Relaxed crystal structures

Ru3Pt (P-6m2), relaxed in r2SCAN:
{"group": "P-6m2", "cell": {"a": 2.722, "c": 8.71}, "sites": [["Pt", "1a", 0, 0, 0], ["Ru", "1b", 0, 0, 0.5], ["Ru", "2h", "1/3", "2/3", 0.263]]}

Ru3Pt (P-3m1), relaxed in r2SCAN:
{"group": "P-3m1", "cell": {"a": 2.719, "c": 34.899}, "sites": [["Pt", "2d", "1/3", "2/3", 0.0349], ["Ru", "2d", "2/3", "1/3", 0.0996], ["Ru", "2d", "1/3", "2/3", 0.159], ["Ru", "2d", "2/3", "1/3", 0.2199], ["Ru", "2d", "1/3", "2/3", 0.2795], ["Pt", "2d", "2/3", "1/3", 0.3447], ["Ru", "2d", "1/3", "2/3", 0.41], ["Ru", "2d", "2/3", "1/3", 0.4695]]}

Ru3Pt (R-3m), no spin, relaxed in r2SCAN:
{"group": "R-3m", "cell": {"a": 2.721, "c": 104.481}, "sites": [["Ru", "6c", 0, 0, 0.3435], ["Ru", "6c", 0, 0, 0.6967], ["Pt", "6c", 0, 0, 0.3852], ["Ru", "6c", 0, 0, 0.7403], ["Ru", "6c", 0, 0, 0.4268], ["Ru", "6c", 0, 0, 0.7804], ["Ru", "6c", 0, 0, 0.467], ["Pt", "6c", 0, 0, 0.8219]]}

Ru3Si (Pnma), relaxed in r2SCAN:
{"group": "Pnma", "cell": {"a": 5.307, "b": 7.46, "c": 5.422}, "sites": [["Ru", "8d", 0.1945, 0.0433, 0.3076], ["Ru", "4c", -0.0202, 0.25, 0.9144], ["Si", "4c", 0.9186, 0.25, 0.4872]]}

Ru3Ir (R-3m), relaxed in r2SCAN:
{"group": "R-3m", "cell": {"a": 2.709, "c": 103.253}, "sites": [["Ru", "6c", 0, 0, 0.3436], ["Ru", "6c", 0, 0, 0.6974], ["Ir", "6c", 0, 0, 0.3852], ["Ru", "6c", 0, 0, 0.7397], ["Ru", "6c", 0, 0, 0.4268], ["Ru", "6c", 0, 0, 0.7808], ["Ru", "6c", 0, 0, 0.4679], ["Ir", "6c", 0, 0, 0.8223]]}

Ru3Pt (R-3m), relaxed in r2SCAN:
{"group": "R-3m", "cell": {"a": 2.717, "c": 104.782}, "sites": [["Ru", "6c", 0, 0, 0.3434], ["Ru", "6c", 0, 0, 0.6966], ["Pt", "6c", 0, 0, 0.385], ["Ru", "6c", 0, 0, 0.0734], ["Ru", "6c", 0, 0, 0.4266], ["Ru", "6c", 0, 0, 0.1135], ["Ru", "6c", 0, 0, 0.4667], ["Pt", "6c", 0, 0, 0.8218]]}

Ru3Pt (P-3m1), relaxed in r2SCAN:
{"group": "P-3m1", "cell": {"a": 2.72, "c": 87.079}, "sites": [["Ru", "2d", "1/3", "2/3", 0.0121], ["Ru", "2d", "2/3", "1/3", 0.036], ["Pt", "2d", "1/3", "2/3", 0.0622], ["Ru", "2c", 0, 0, 0.0883], ["Ru", "2d", "1/3", "2/3", 0.1122], ["Ru", "2c", 0, 0, 0.1365], ["Ru", "2d", "1/3", "2/3", 0.1604], ["Pt", "2c", 0, 0, 0.1866], ["Ru", "2d", "2/3", "1/3", 0.2127], ["Ru", "2c", 0, 0, 0.2366], ["Ru", "2d", "2/3", "1/3", 0.2609], ["Ru", "2c", 0, 0, 0.2848], ["Pt", "2d", "2/3", "1/3", 0.3109], ["Ru", "2d", "1/3", "2/3", 0.3371], ["Ru", "2d", "2/3", "1/3", 0.361], ["Ru", "2d", "1/3", "2/3", 0.3852], ["Ru", "2d", "2/3", "1/3", 0.4092], ["Pt", "2d", "1/3", "2/3", 0.4354], ["Ru", "2c", 0, 0, 0.4611], ["Pt", "2d", "2/3", "1/3", 0.4862]]}
